Relaxed surfaces of TaNbO4 (C2/m)

Miller indices refer to the conventional cell with roughly a = 13.2 Å, b = 3.9 Å, c = 6.8 Å, beta = 111.5°. A slab's termination, or an adsorbate's site, needn't be the most stable one. Unless it was free, the lattice is the bulk crystal's, which may come from another functional.

A (001) slab (4 Nb, 16 O and 4 Ta atoms), relaxed in r2SCAN:
24
Lattice="3.8732 0 0 1.9366 6.5981 0 0 0 27.7957" pbc="T T F"
O 3.873 0.733 7.462
Ta 3.873 0.714 9.171
O 1.937 5.232 9.512
O 3.873 2.626 9.62
O 1.937 0.401 9.756
Nb 3.873 4.625 9.783
Nb 3.873 3.122 11.723
O 3.873 0.787 11.773
O 1.937 2.479 11.795
O 3.873 5.204 11.762
Ta 1.937 0.474 12.198
O 3.873 3.353 13.809
O 1.937 0.437 13.987
Ta 3.873 3.315 15.597
O 3.873 1.31 16.001
O 1.937 3.002 16.023
O 3.873 5.184 16.034
Nb 1.937 0.667 16.072
O 3.873 3.389 18.04
Nb 3.873 5.763 18.013
O 1.937 1.163 18.176
O 1.937 5.156 18.283
Ta 1.937 3.076 18.624
O 1.937 3.057 20.334

A (110) slab (6 Nb, 24 O and 6 Ta atoms), relaxed in r2SCAN:
36
Lattice="6.8741 0 0 -2.4927 6.4087 0 0 0 24.9355" pbc="T T F"
O 3.737 1.164 7.439
O 1.243 2.228 7.937
O 5.064 3.643 8.117
O 2.264 4.527 8.122
Ta 3.411 2.87 8.152
Nb 0.265 4.155 8.479
O -0.6 6.037 9.047
Nb 1.507 6.274 9.003
O 6.009 0.437 9.18
Ta 0.774 1.117 9.422
O 3.261 2.119 9.866
O 0.352 3.066 10.156
O 1.415 6.339 11.068
O 1.207 1.009 11.451
Ta 3.526 1.791 11.847
O 5.162 2.439 12.108
Nb 0.308 3.031 12.193
O 2.413 3.287 12.275
O -0.524 4.848 12.661
Nb 1.581 5.105 12.742
O 3.601 5.696 12.827
Ta -1.638 6.345 13.089
O 3.175 0.718 13.485
O 0.474 1.797 13.867
O 1.537 5.07 14.78
O -1.372 6.017 15.07
Ta 3.607 0.61 15.514
O 5.246 1.29 15.755
Nb 0.381 1.862 15.932
O 2.489 2.099 15.889
Nb 1.623 3.981 16.456
O -0.375 3.608 16.814
O 3.699 4.493 16.819
Ta -1.522 5.266 16.784
O 0.646 5.908 16.998
O 0.645 0.563 17.496

A (010) slab (12 Nb, 48 O and 12 Ta atoms), relaxed in r2SCAN:
72
Lattice="6.8741 0 0 1.8886 12.2182 0 0 0 24.5831" pbc="T T F"
O 2.157 0.834 6.868
O 6.606 11.385 6.868
O 6.164 1.531 7.432
O 7.428 4.108 7.387
O 1.335 8.11 7.387
O 2.599 10.687 7.432
Nb 4.082 1.078 7.589
Ta 0.944 2.308 7.592
O 3.113 3.019 7.573
O 5.649 9.2 7.573
Ta 7.819 9.911 7.592
Nb 4.681 11.14 7.589
Nb 7.154 5.046 9.226
Nb 1.609 7.172 9.226
Ta 3.532 3.702 9.311
O 5.15 4.451 9.255
O 2.401 5.262 9.28
O 6.362 6.957 9.28
O 3.613 7.767 9.255
Ta 5.231 8.516 9.311
O 1.175 2.538 9.448
O 7.588 9.68 9.448
O 4.074 1.68 9.487
O 4.689 10.538 9.487
O 7.349 4.355 11.174
O 1.413 7.864 11.174
O 3.149 3.219 11.287
O 5.614 8.999 11.287
Ta 0.859 2.342 11.417
Ta 7.904 9.876 11.417
O 1.964 0.783 11.474
Nb 4.069 1.078 11.46
O 6.089 1.666 11.505
O 2.674 10.552 11.505
Nb 4.693 11.141 11.46
O 6.798 11.436 11.474
O 5.167 4.443 13.078
Nb 7.186 5.032 13.123
O 2.417 5.327 13.109
O 6.346 6.892 13.109
Nb 1.577 7.187 13.123
O 3.596 7.776 13.078
Ta 3.523 3.767 13.166
Ta 5.24 8.452 13.166
O 1.232 2.89 13.296
O 7.531 9.328 13.296
O 3.906 1.754 13.409
O 4.857 10.464 13.409
O 3.207 3.571 15.135
O 7.182 4.429 15.096
O 1.581 7.789 15.096
O 5.556 8.647 15.135
O 1.981 0.848 15.303
O 6.105 1.658 15.328
Ta 0.849 2.407 15.272
Ta 7.913 9.811 15.272
O 2.657 10.56 15.328
O 6.782 11.371 15.303
Nb 4.101 1.063 15.357
Nb 4.661 11.155 15.357
O 1.268 3.09 17.01
Ta 3.437 3.801 16.991
Nb 7.174 5.031 16.994
Nb 1.589 7.187 16.994
Ta 5.326 8.417 16.991
O 7.495 9.128 17.01
O 3.828 2.001 17.196
O 5.091 4.578 17.151
O 3.671 7.64 17.151
O 4.935 10.217 17.196
O 2.225 5.276 17.715
O 6.538 6.943 17.715

A (100) slab (8 Nb, 32 O and 8 Ta atoms), relaxed in r2SCAN:
48
Lattice="6.8741 0 0 0 7.7465 0 0 0 25.5132" pbc="T T F"
O 2.006 3.867 7.618
O 2.005 7.74 7.618
O 6.005 3.867 7.956
O 6.005 7.74 7.957
O 3.91 1.93 8.242
O 3.91 5.804 8.242
Nb 4.028 3.867 8.267
Nb 4.028 7.74 8.267
Ta 0.724 3.867 8.914
Ta 0.724 7.74 8.915
O 0.867 1.93 9.428
O 0.867 5.804 9.428
O 2.781 3.867 10.005
O 2.781 7.74 10.005
Ta 3.524 1.931 10.334
Ta 3.524 5.803 10.334
O 0.247 3.867 11.025
O 0.248 7.74 11.026
O 5.056 1.93 11.239
O 5.056 5.804 11.239
Nb 0.212 1.93 11.65
Nb 0.212 5.804 11.65
O 2.28 1.931 11.893
O 2.28 5.803 11.893
O 6.481 1.931 13.554
O 6.481 5.803 13.554
Nb 1.675 1.93 13.797
Nb 1.675 5.804 13.797
O 3.705 1.93 14.208
O 3.705 5.804 14.208
O 1.64 3.867 14.422
O 1.639 7.74 14.421
Ta 5.237 1.931 15.113
Ta 5.237 5.803 15.113
O 5.98 3.867 15.442
O 5.98 7.74 15.442
O 1.02 1.93 16.019
O 1.02 5.804 16.019
Ta 1.163 3.867 16.533
Ta 1.163 7.74 16.532
O 4.851 1.93 17.205
Nb 4.733 3.867 17.18
O 4.851 5.804 17.205
Nb 4.733 7.74 17.18
O 2.756 3.867 17.491
O 2.756 7.74 17.49
O 6.755 3.867 17.829
O 6.756 7.74 17.829

A (001) slab (6 Nb, 24 O and 6 Ta atoms), relaxed in r2SCAN with the first 14 atoms held:
36
Lattice="3.8732 0 0 1.9366 6.5981 0 0 0 34.1603" pbc="T T F"
O 3.873 3.343 13.815
O 1.937 0.447 13.981
Ta 3.873 3.328 15.6
O 3.873 1.312 15.996
O 3.873 5.193 16.02
Nb 1.937 0.65 16.087
O 1.937 3.023 16.091
O 1.937 1.193 18.14
O 3.873 3.364 18.069
Nb 3.873 5.737 18.074
O 1.937 5.074 18.164
Ta 1.937 3.059 18.56
O 3.873 5.939 20.179
O 1.937 3.044 20.346
O 3.873 0.741 7.459
Ta 3.873 0.722 9.169
O 1.937 5.24 9.511
O 3.873 2.635 9.617
O 1.937 0.407 9.751
Nb 3.873 4.635 9.78
Nb 3.873 3.128 11.717
O 3.873 0.793 11.766
O 1.937 2.488 11.795
O 3.873 5.207 11.763
Ta 1.937 0.481 12.197
Ta 3.873 5.906 21.964
O 1.937 1.179 22.397
Nb 1.937 3.259 22.443
O 3.873 3.898 22.365
O 1.937 5.594 22.394
Nb 1.937 1.752 24.38
O 3.873 5.979 24.409
O 1.937 3.752 24.543
O 3.873 1.147 24.65
Ta 1.937 5.665 24.992
O 1.937 5.646 26.702
